Relaxed point defects in KSeIn (P63mc)

Each is one defect in a periodic cell, named by the atoms that it adds and removes. Nearby atoms may have rearranged, and its site needn't be the most stable one. Unless it was free, the lattice is the bulk crystal's, which may come from another functional.

One Se vacancy (In24K24Se23), relaxed in r2SCAN+rVV10:
71
Lattice="0 0 13.0482 12.4748 7.2023 0 -12.4748 7.2023 0" pbc="T T T"
Se -4.091 2.407 2.071
Se 4.091 2.407 2.071
Se -2.051 5.94 2.071
Se 2.051 5.94 2.071
Se -6.251 6.01 2.059
Se 6.251 6.01 2.059
Se -10.435 6.058 2.071
Se 10.435 6.058 2.071
Se -4.158 9.603 2.087
Se 0 9.588 2.059
Se 4.158 9.603 2.087
In -1.653 1.447 3.347
In 1.653 1.447 3.347
In 0 4.309 3.347
In -8.347 4.842 3.549
In 8.347 4.842 3.549
In -6.287 8.409 3.549
In -2.06 8.356 3.549
In 2.06 8.356 3.549
In 6.287 8.409 3.549
In -4.148 4.796 3.554
In 4.148 4.796 3.554
In 0 12.016 3.554
K -6.248 3.619 6.424
K 6.248 3.619 6.424
K -8.358 7.226 6.4
K -4.179 7.203 6.424
K 0 7.154 6.4
K 4.179 7.203 6.424
K 8.358 7.226 6.4
K -2.069 10.785 6.424
K 2.069 10.785 6.424
K -2.086 3.605 6.452
K 2.086 3.605 6.452
K 0 14.397 6.452
Se -2.076 1.202 8.596
Se 2.076 1.202 8.596
Se -8.327 4.811 8.563
Se -4.17 4.809 8.581
Se 0 4.797 8.596
Se 4.17 4.809 8.581
Se 8.327 4.811 8.563
Se -6.251 8.407 8.563
Se -2.076 8.389 8.563
Se 2.076 8.389 8.563
Se 6.251 8.407 8.563
Se 0 11.99 8.581
In 0 2.401 10.076
In -6.252 6.01 10.075
In -2.093 6.012 10.076
In 2.093 6.012 10.076
In 6.252 6.01 10.075
In -8.301 9.61 10.076
In -4.158 9.603 10.062
In 0 9.587 10.075
In 4.158 9.603 10.062
In 8.301 9.61 10.076
In -2.081 13.188 10.076
In 2.081 13.188 10.076
K -2.088 3.606 12.93
K 2.088 3.606 12.93
K 0 14.394 12.93
K -8.32 7.205 12.983
K -4.144 7.198 12.998
K 0 7.198 12.983
K 4.144 7.198 12.998
K 8.32 7.205 12.983
K -6.248 10.793 12.998
K -2.083 10.818 12.998
K 2.083 10.818 12.998
K 6.248 10.793 12.998
